Relaxed structures: F-43m ZnS(110) on Fd-3m Lu2Sn2O7(110)

4 cells of ZnS(110) on 1 of Lu2Sn2O7(110), with [1-10] along [1-10]; the film is strained by −4.7% and −4.7% in the plane and +4.0% along its normal. The learned potential PET-MAD placed the film on the substrate, for up to three pairs of terminations. DFT then relaxed up to 6 Å on each side of the interface, with the rest of the substrate held and the rest of the film rigid, and the same atoms of each slab alone.

The strained slab of F-43m ZnS(110) alone (40 S and 40 Zn atoms), relaxed in r2SCAN+rVV10:
80
Lattice="7.2409 0 0 0 10.2401 0 0 0 32" pbc="T T F"
S 3.618 4.874 6.921
S 7.239 4.874 6.921
S 3.618 9.994 6.921
S 7.239 9.994 6.921
Zn 1.808 0.879 7.534
Zn 5.428 0.879 7.534
Zn 1.808 5.999 7.534
Zn 5.428 5.999 7.534
Zn -0.001 3.839 8.979
Zn 3.62 3.839 8.979
Zn -0.001 8.959 8.979
Zn 3.62 8.959 8.979
S 1.81 2.45 9.135
S 5.43 2.45 9.135
S 1.81 7.569 9.135
S 5.43 7.57 9.135
S 0 4.973 11.034
S 3.621 4.973 11.034
S 0 10.093 11.034
S 3.621 10.093 11.034
Zn 1.811 1.235 11.095
Zn 5.431 1.235 11.095
Zn 1.811 6.355 11.095
Zn 5.431 6.355 11.095
S 1.812 2.443 13.038
S 5.432 2.443 13.038
Zn 0.002 3.815 13.039
Zn 3.623 3.815 13.039
S 1.812 7.563 13.038
S 5.432 7.563 13.038
Zn 0.002 8.935 13.039
Zn 3.623 8.935 13.039
Zn 1.812 1.255 15.014
Zn 5.433 1.255 15.014
S 0.002 5.003 15.014
S 3.622 5.003 15.014
Zn 1.812 6.375 15.014
Zn 5.433 6.375 15.014
S 0.002 10.123 15.014
S 3.622 10.123 15.014
S 1.812 2.443 16.989
S 5.432 2.443 16.989
Zn 0.002 3.815 16.99
Zn 3.623 3.815 16.99
S 1.812 7.563 16.989
S 5.432 7.563 16.989
Zn 0.002 8.935 16.99
Zn 3.623 8.935 16.99
Zn 1.812 1.255 18.965
Zn 5.433 1.255 18.965
S 0.002 5.003 18.964
S 3.622 5.003 18.964
Zn 1.812 6.375 18.965
Zn 5.433 6.375 18.965
S 0.002 10.123 18.964
S 3.622 10.123 18.964
Zn 0.001 3.796 20.902
Zn 3.621 3.796 20.902
Zn 0.001 8.917 20.902
Zn 3.621 8.917 20.902
S 1.811 2.417 20.966
S 5.431 2.417 20.966
S 1.811 7.537 20.966
S 5.431 7.537 20.966
S 0 5.013 22.86
S 3.62 5.013 22.86
S 0 10.133 22.86
S 3.62 10.133 22.86
Zn 1.811 1.279 23.016
Zn 5.431 1.279 23.016
Zn 1.811 6.399 23.016
Zn 5.431 6.399 23.016
Zn 3.616 3.436 24.452
Zn 7.236 3.436 24.452
Zn 3.616 8.556 24.452
Zn 7.236 8.556 24.452
S 1.807 2.323 25.064
S 5.427 2.323 25.064
S 1.807 7.443 25.064
S 5.427 7.443 25.064
